Relaxed point defects in Zr4CN3 (R-3m)

Each is one defect in a periodic cell, named by the atoms that it adds and removes. Nearby atoms may have rearranged, and its site needn't be the most stable one. Unless it was free, the lattice is the bulk crystal's, which may come from another functional.

Ag in place of one N atom (AgC9N26Zr36), relaxed in r2SCAN:
72
Lattice="9.8 0 0 -4.9 -8.4871 0 13.0667 7.5441 -10.6716" pbc="T T T"
C 8.185 -0.933 -10.652
C 11.435 -0.938 -10.667
C 9.805 1.885 -10.667
C 13.068 1.887 -10.67
C 14.693 -0.937 -10.649
C 16.339 1.926 -10.622
C 11.435 4.705 -10.649
C 14.738 4.7 -10.622
C 17.939 4.699 -10.619
Zr 11.439 0.946 -9.369
Zr 21.239 6.604 -9.373
Zr 9.811 -1.868 -9.315
Zr 13.067 -1.871 -9.32
Zr 8.188 0.944 -9.315
Zr 14.689 0.942 -9.329
Zr 9.814 3.765 -9.32
Zr 13.061 3.763 -9.329
Zr 16.339 3.775 -9.318
N 4.902 -2.828 -7.953
N 8.166 -2.825 -7.952
N 6.536 -0.002 -7.952
N 9.806 0.003 -7.957
N 13.065 0 -7.96
N 11.433 2.827 -7.96
N 11.441 -2.825 -7.942
N 8.174 2.834 -7.942
N 14.705 2.832 -7.949
Zr 6.526 -3.759 -6.668
Zr 9.816 -3.761 -6.659
Zr 4.908 -0.956 -6.668
Zr 11.43 -0.951 -6.669
Zr 6.551 1.894 -6.659
Zr 9.791 1.887 -6.669
Zr 13.07 1.888 -6.666
Zr 3.264 -3.773 -6.623
Zr 8.168 -0.942 -6.602
N 6.511 -1.899 -5.364
N 9.826 -1.898 -5.365
N 8.169 0.971 -5.365
N 11.497 0.98 -5.401
N 14.645 0.978 -5.398
N 13.069 3.707 -5.398
N 1.641 -4.711 -5.336
N 4.899 -4.708 -5.343
N 3.272 -1.891 -5.343
Zr 8.164 -3.026 -4.156
Zr 6.362 0.097 -4.156
Zr 9.974 0.101 -4.157
Zr 4.929 -2.813 -4.019
Zr 11.413 -2.812 -4.025
Zr 13.067 -0.021 -4.019
Zr 8.172 2.803 -4.025
Zr 11.415 2.84 -4.019
Zr 14.725 2.843 -4.026
N 1.625 -6.57 -2.708
N 4.913 -6.573 -2.698
N 0.023 -3.795 -2.708
N 3.269 -3.77 -2.735
N 6.52 -3.791 -2.707
N 1.664 -0.946 -2.698
N 4.877 -0.945 -2.707
Ag 8.171 -0.94 -2.695
N 13.071 1.888 -2.731
Zr 0.02 -7.553 -1.32
Zr -1.63 -4.693 -1.32
Zr 1.618 -4.724 -1.318
Zr 4.92 -4.721 -1.323
Zr 3.271 -1.866 -1.323
Zr 1.619 0.935 -1.321
Zr 3.272 -7.357 -1.209
Zr 0.164 -1.975 -1.209
Zr 6.38 -1.975 -1.211

W in place of one Zr atom (C9N27WZr35), relaxed in r2SCAN:
72
Lattice="9.8 0 0 -4.9 -8.4871 0 13.0667 7.5441 -10.6716" pbc="T T T"
C 11.439 -0.943 -10.656
C 9.803 1.891 -10.656
C 13.074 1.89 -10.657
C 16.335 1.883 -10.668
C 14.698 4.718 -10.668
C 17.976 4.72 -10.666
C 21.236 4.762 -10.644
C 19.642 7.523 -10.644
C 22.836 7.526 -10.649
W 21.243 6.606 -9.567
Zr 9.787 -1.892 -9.327
Zr 13.089 -1.893 -9.326
Zr 8.155 0.934 -9.327
Zr 11.437 0.945 -9.344
Zr 14.719 0.938 -9.326
Zr 9.806 3.795 -9.326
Zr 13.072 3.791 -9.326
Zr 16.339 3.775 -9.346
N 4.934 -2.809 -7.982
N 8.134 -2.808 -7.983
N 11.436 -2.821 -7.966
N 6.536 -0.039 -7.983
N 9.796 -0.002 -7.953
N 13.076 -0.004 -7.957
N 8.175 2.828 -7.966
N 11.435 2.839 -7.957
N 14.697 2.827 -7.963
Zr 6.537 -3.749 -6.652
Zr 4.922 -0.951 -6.652
Zr 8.147 -0.954 -6.662
Zr 3.25 -3.782 -6.633
Zr 9.823 -3.782 -6.636
Zr 11.436 -0.937 -6.641
Zr 6.537 1.911 -6.636
Zr 9.807 1.886 -6.641
Zr 13.066 1.885 -6.627
N 1.634 -4.715 -5.324
N 4.908 -4.712 -5.336
N 8.167 -4.708 -5.336
N 3.273 -1.881 -5.336
N 6.54 -1.882 -5.341
N 9.795 -1.884 -5.34
N 4.906 0.939 -5.337
N 8.166 0.937 -5.34
N 11.438 0.946 -5.326
Zr 4.914 -2.821 -4.036
Zr 8.16 -2.828 -4.041
Zr 11.439 -2.834 -4.034
Zr 6.531 -0.007 -4.041
Zr 9.813 0.007 -4.032
Zr 13.067 0.007 -4.023
Zr 8.166 2.836 -4.034
Zr 11.44 2.825 -4.023
Zr 14.704 2.831 -4.039
N 3.269 -3.771 -2.712
N 6.534 -3.772 -2.713
N 9.81 -3.771 -2.716
N 4.9 -0.943 -2.713
N 8.171 -0.941 -2.717
N 11.443 -0.946 -2.714
N 6.539 1.895 -2.716
N 9.802 1.896 -2.714
N 13.072 1.889 -2.686
Zr -3.3 -7.563 -1.288
Zr 0.034 -7.559 -1.293
Zr 3.272 -7.551 -1.317
Zr -1.629 -4.678 -1.293
Zr 1.635 -4.714 -1.309
Zr 4.904 -4.716 -1.321
Zr -0.004 -1.878 -1.317
Zr 3.268 -1.882 -1.321
Zr 6.54 -1.882 -1.32

W in place of one C atom (C8N27WZr36), relaxed in r2SCAN:
72
Lattice="9.8 0 0 -4.9 -8.4871 0 13.0667 7.5441 -10.6716" pbc="T T T"
C 14.686 -0.941 -10.67
C 11.428 4.702 -10.67
W 8.851 -0.549 -10.596
C 16.277 1.915 -10.644
C 14.696 4.652 -10.644
Zr 11.352 0.896 -9.377
Zr 11.449 6.61 -9.351
Zr 14.645 0.935 -9.344
Zr 13.033 3.728 -9.344
Zr 16.313 3.761 -9.345
Zr 19.595 3.768 -9.345
Zr 17.961 6.599 -9.345
Zr 17.775 1.112 -9.081
Zr 14.75 6.351 -9.079
N 4.912 -2.822 -7.979
N 13.044 -0.008 -7.967
N 11.415 2.813 -7.966
N 8.134 -2.869 -7.899
N 11.516 -2.875 -7.892
N 6.483 -0.008 -7.899
N 9.796 -0.002 -7.851
N 14.679 2.817 -7.942
N 8.168 2.923 -7.892
Zr 13.056 1.88 -6.661
Zr 3.284 -3.762 -6.637
Zr 6.536 -3.771 -6.645
Zr 9.796 -3.809 -6.583
Zr 4.903 -0.941 -6.645
Zr 8.169 -0.942 -6.608
Zr 11.448 -0.936 -6.636
Zr 6.5 1.901 -6.584
Zr 9.814 1.895 -6.636
N 4.914 0.943 -5.352
N 11.443 0.948 -5.354
N 13.074 3.784 -5.352
N 1.662 -4.698 -5.322
N 4.885 -4.703 -5.329
N 3.27 -1.905 -5.329
N 6.531 -1.887 -5.324
N 9.802 -1.908 -5.336
N 8.149 0.955 -5.336
Zr 9.766 -0.02 -4.081
Zr 13.134 -0.025 -4.11
Zr 11.445 2.899 -4.11
Zr 4.903 -2.827 -4.006
Zr 8.167 -2.824 -4.018
Zr 11.434 -2.825 -4.017
Zr 6.538 -0.003 -4.017
Zr 8.171 2.827 -4.017
Zr 14.709 2.834 -4.043
N 11.469 -0.992 -2.833
N 9.775 1.941 -2.833
N 13.192 1.958 -2.807
N 3.258 -3.777 -2.709
N 6.526 -3.773 -2.718
N 9.797 -3.758 -2.702
N 4.896 -0.949 -2.718
N 8.164 -0.945 -2.723
N 6.545 1.877 -2.702
Zr 11.539 1.004 -1.874
Zr 3.261 -7.541 -1.328
Zr 1.631 -4.716 -1.31
Zr 4.893 -4.748 -1.301
Zr 8.157 -4.711 -1.333
Zr 0 -1.893 -1.328
Zr 3.235 -1.875 -1.301
Zr 6.534 -1.885 -1.319
Zr 4.899 0.932 -1.333
C 6.463 -5.754 -0.017
C -0.041 -5.682 0
C 4.884 -2.838 -0.009
C 3.148 -0.013 -0.016

W in place of one N atom (C9N26WZr36), relaxed in r2SCAN:
72
Lattice="9.8 0 0 -4.9 -8.4871 0 13.0667 7.5441 -10.6716" pbc="T T T"
C 16.336 1.97 -10.58
C 14.774 4.676 -10.58
C 17.896 4.674 -10.577
Zr 21.237 6.603 -9.472
Zr 11.433 0.943 -9.362
Zr 9.794 -1.876 -9.339
Zr 13.067 -1.875 -9.341
Zr 8.172 0.933 -9.339
Zr 14.699 0.94 -9.336
Zr 9.81 3.767 -9.341
Zr 13.063 3.773 -9.336
Zr 16.333 3.772 -9.277
N 4.918 -2.819 -7.978
N 8.155 -2.822 -7.982
N 6.534 -0.014 -7.982
N 9.801 0.001 -7.961
N 13.067 -0.003 -7.964
N 11.431 2.83 -7.964
N 11.428 -2.804 -7.934
N 8.186 2.812 -7.934
N 14.684 2.82 -7.936
Zr 6.534 -3.763 -6.676
Zr 4.908 -0.947 -6.676
Zr 11.434 -0.94 -6.667
Zr 9.803 1.885 -6.667
Zr 13.061 1.883 -6.698
Zr 3.268 -3.771 -6.629
Zr 9.801 -3.772 -6.649
Zr 8.155 -0.95 -6.642
Zr 6.534 1.887 -6.649
N 6.515 -1.897 -5.36
N 9.818 -1.894 -5.36
N 13.065 -1.865 -5.372
N 11.436 0.944 -5.356
N 14.698 0.942 -5.359
N 8.169 0.963 -5.36
N 9.817 3.76 -5.372
N 13.065 3.771 -5.359
N 16.317 3.762 -5.358
Zr 4.886 -2.837 -4.074
Zr 11.452 -2.843 -4.069
Zr 8.164 2.852 -4.069
Zr 8.161 -2.806 -3.999
Zr 6.55 -0.017 -3.999
Zr 9.783 -0.01 -3.999
Zr 13.068 -0.02 -4.034
Zr 11.417 2.84 -4.034
Zr 14.714 2.837 -4.033
N 1.59 -6.516 -2.74
N 4.944 -6.516 -2.738
N 0.052 -3.852 -2.74
N 6.481 -3.853 -2.736
N 3.267 -3.772 -2.73
N 1.729 -0.947 -2.738
N 4.804 -0.948 -2.736
N 13.066 1.886 -2.747
W 8.168 -0.942 -2.076
Zr 6.207 -2.074 -1.351
Zr -3.274 -7.548 -1.326
Zr 3.264 -7.171 -1.344
Zr 1.633 -4.715 -1.303
Zr 4.9 -4.717 -1.307
Zr 8.168 -4.708 -1.332
Zr 0.322 -2.075 -1.344
Zr 3.265 -1.885 -1.307
Zr 4.907 0.941 -1.332
C 8.164 -2.823 -0.068
C 6.537 -0.005 -0.068
C 9.799 -0.001 -0.062
C -1.633 -8.483 -0.003
C -3.263 -5.66 -0.003
C -0.004 -5.66 -0.003

Sr in place of one Zr atom (C9N27SrZr35), relaxed in r2SCAN:
72
Lattice="9.8 0 0 -4.9 -8.4871 0 13.0667 7.5441 -10.6716" pbc="T T T"
C 8.171 -0.94 -10.665
C 17.97 4.717 -10.666
Zr 11.449 0.952 -9.363
Zr 14.693 0.951 -9.369
Zr 17.97 0.955 -9.355
Zr 13.07 3.762 -9.369
Zr 14.712 6.598 -9.355
Zr 21.228 6.598 -9.352
Zr 16.341 3.776 -9.339
Zr 19.601 3.776 -9.348
Zr 17.971 6.6 -9.348
N 4.901 -2.828 -7.95
N 11.438 -2.826 -7.956
N 13.07 0.003 -7.96
N 9.921 0.07 -8.023
N 16.22 0.069 -8.022
N 8.171 2.832 -7.956
N 11.438 2.831 -7.959
N 14.701 2.829 -7.965
N 13.07 5.525 -8.022
Sr 8.17 -0.941 -6.67
Zr 3.27 -3.77 -6.64
Zr 11.45 -0.935 -6.646
Zr 14.687 -0.929 -6.65
Zr 6.521 1.895 -6.648
Zr 9.815 1.896 -6.646
Zr 13.074 1.89 -6.635
Zr 11.439 4.697 -6.65
Zr 14.702 4.7 -6.648
N 1.644 -4.709 -5.325
N 4.9 -4.711 -5.329
N 8.166 -4.705 -5.333
N 3.271 -1.888 -5.329
N 6.44 -1.94 -5.253
N 9.896 -1.938 -5.253
N 4.908 0.937 -5.333
N 11.434 0.943 -5.336
N 8.17 1.052 -5.253
Zr 3.272 -5.632 -3.995
Zr 1.658 -2.837 -3.995
Zr 4.88 -2.84 -3.997
Zr 8.175 -2.839 -4.008
Zr 6.529 0.012 -4.008
Zr 9.813 0.007 -4.011
Zr 13.07 0.01 -4.029
Zr 11.443 2.827 -4.029
Zr 14.694 2.826 -4.038
N 3.274 -3.768 -2.672
N 6.535 -3.769 -2.716
N 9.803 -3.769 -2.717
N 4.903 -0.943 -2.716
N 8.17 -0.941 -2.716
N 11.438 -0.942 -2.712
N 6.538 1.887 -2.717
N 9.803 1.89 -2.712
N 13.071 1.888 -2.712
Zr -3.263 -7.542 -1.326
Zr 3.273 -7.55 -1.324
Zr 1.64 -4.711 -1.333
Zr 4.904 -4.711 -1.316
Zr 8.166 -4.715 -1.337
Zr -0.002 -1.877 -1.324
Zr 3.273 -1.884 -1.316
Zr 6.54 -1.883 -1.323
Zr 4.9 0.942 -1.337
C -3.262 -5.655 -0.003
C 0.001 -5.658 -0.034
C 3.271 -5.655 0
C 1.639 -2.827 0
C 8.168 -2.829 -0.006
C 3.272 0.003 -0.003
C 6.534 0.001 -0.006

Sr in place of one C atom (C8N27SrZr36), relaxed in r2SCAN:
72
Lattice="9.8 0 0 -4.9 -8.4871 0 13.0667 7.5441 -10.6716" pbc="T T T"
C 16.34 1.844 -10.666
C 14.667 4.742 -10.666
Sr 8.704 -0.632 -10.553
Zr 11.4 0.923 -9.371
Zr 19.612 3.778 -9.356
Zr 17.978 6.608 -9.356
Zr 14.692 0.931 -9.348
Zr 13.052 3.771 -9.348
Zr 16.317 3.763 -9.339
Zr 21.088 6.517 -9.241
Zr 17.854 1.241 -9.03
Zr 14.902 6.354 -9.03
N 9.78 -0.012 -7.976
N 13.052 -0.001 -7.956
N 11.425 2.816 -7.956
N 8.143 -2.876 -7.914
N 11.531 -2.882 -7.877
N 4.896 -2.831 -7.947
N 6.481 0.003 -7.914
N 14.679 2.817 -7.946
N 8.17 2.94 -7.877
Zr 8.172 -0.94 -6.672
Zr 13.071 1.888 -6.673
Zr 3.277 -3.766 -6.635
Zr 6.547 -3.778 -6.639
Zr 9.785 -3.793 -6.612
Zr 4.902 -0.928 -6.639
Zr 11.434 -0.924 -6.615
Zr 6.507 1.883 -6.612
Zr 9.817 1.877 -6.615
N 11.452 0.954 -5.357
N 1.656 -4.702 -5.321
N 4.902 -4.697 -5.336
N 3.283 -1.894 -5.336
N 6.523 -1.892 -5.344
N 9.792 -1.89 -5.323
N 8.16 0.937 -5.323
N 14.693 0.949 -5.342
N 13.068 3.763 -5.342
Zr 8.146 -2.82 -4.051
Zr 6.531 -0.023 -4.051
Zr 13.086 -0.023 -4.074
Zr 11.423 2.857 -4.074
Zr 4.892 -2.834 -3.996
Zr 11.448 -2.805 -4.023
Zr 9.791 -0.005 -4.022
Zr 8.195 2.829 -4.023
Zr 14.714 2.837 -4.031
N 11.444 -0.967 -2.751
N 9.784 1.907 -2.751
N 13.197 1.961 -2.825
N 3.261 -3.775 -2.705
N 6.521 -3.768 -2.726
N 9.797 -3.778 -2.73
N 4.897 -0.956 -2.726
N 8.131 -0.964 -2.749
N 6.526 1.887 -2.73
Zr 11.676 1.083 -1.768
Zr 9.74 -2.059 -1.469
Zr 7.987 0.978 -1.469
Zr 4.899 -4.755 -1.308
Zr 1.64 -4.711 -1.319
Zr 8.159 -4.698 -1.327
Zr 3.231 -1.867 -1.308
Zr 6.517 -1.895 -1.322
Zr 4.911 0.928 -1.327
C -0.015 -5.667 0.001
C 6.482 -5.733 -0.003
C 4.887 -2.836 -0.006
C 8.154 -2.837 -0.004
C 3.176 -0.007 -0.003
C 6.52 -0.007 -0.004

Sr in place of one N atom (C9N26SrZr36), relaxed in r2SCAN:
72
Lattice="9.8 0 0 -4.9 -8.4871 0 13.0667 7.5441 -10.6716" pbc="T T T"
C 13.049 1.876 -10.662
C 17.965 4.714 -10.662
C 14.677 -0.932 -10.649
C 16.336 1.989 -10.553
C 11.432 4.69 -10.649
C 14.791 4.666 -10.554
Zr 11.434 0.943 -9.371
Zr 21.232 6.6 -9.396
Zr 9.815 -1.877 -9.309
Zr 13.072 -1.874 -9.346
Zr 14.662 0.95 -9.291
Zr 8.182 0.951 -9.309
Zr 13.054 3.736 -9.291
Zr 9.813 3.771 -9.346
Zr 16.362 3.789 -9.297
N 4.896 -2.831 -7.962
N 8.152 -2.829 -7.954
N 6.526 -0.013 -7.954
N 9.794 -0.003 -7.993
N 13.065 -0.008 -7.961
N 11.426 2.832 -7.961
N 11.442 -2.822 -7.937
N 8.177 2.833 -7.937
N 14.72 2.841 -7.928
Zr 6.521 -3.762 -6.664
Zr 4.903 -0.959 -6.664
Zr 11.443 -0.949 -6.702
Zr 9.8 1.897 -6.702
Zr 13.07 1.888 -6.675
Zr 3.259 -3.777 -6.632
Zr 9.796 -3.761 -6.647
Zr 8.151 -0.952 -6.624
Zr 6.542 1.877 -6.647
N 11.556 1.014 -5.453
N 6.485 -1.914 -5.386
N 9.825 -1.933 -5.408
N 13.056 -1.906 -5.352
N 8.138 0.988 -5.408
N 14.679 0.951 -5.367
N 9.778 3.773 -5.352
N 13.063 3.75 -5.367
N 1.633 -4.715 -5.328
Zr 9.998 0.114 -4.42
Zr 8.098 -2.957 -4.115
Zr 6.388 0.004 -4.115
Zr 4.901 -2.829 -4.027
Zr 11.393 -2.802 -4.012
Zr 13.071 -0.025 -4.03
Zr 8.17 2.78 -4.012
Zr 11.414 2.846 -4.03
Zr 14.703 2.831 -4.025
N 3.256 -3.778 -2.74
N 6.499 -3.819 -2.703
N 9.804 -3.806 -2.714
N 11.372 -0.956 -2.72
N 4.842 -0.95 -2.703
N 9.759 1.839 -2.72
N 6.506 1.906 -2.714
N 13.051 1.877 -2.733
Sr 8.78 -0.589 -2.444
Zr -0.008 -7.549 -1.322
Zr -1.642 -4.72 -1.322
Zr 1.616 -4.725 -1.305
Zr 4.915 -4.703 -1.328
Zr 6.405 -1.96 -1.305
Zr 3.285 -1.88 -1.328
Zr 11.414 0.932 -1.327
Zr 3.113 -7.198 -1.097
Zr 0.223 -2.192 -1.097
C 6.522 -5.669 -0.006
C 3.251 -0.005 -0.006
C 9.779 -0.012 -0.019
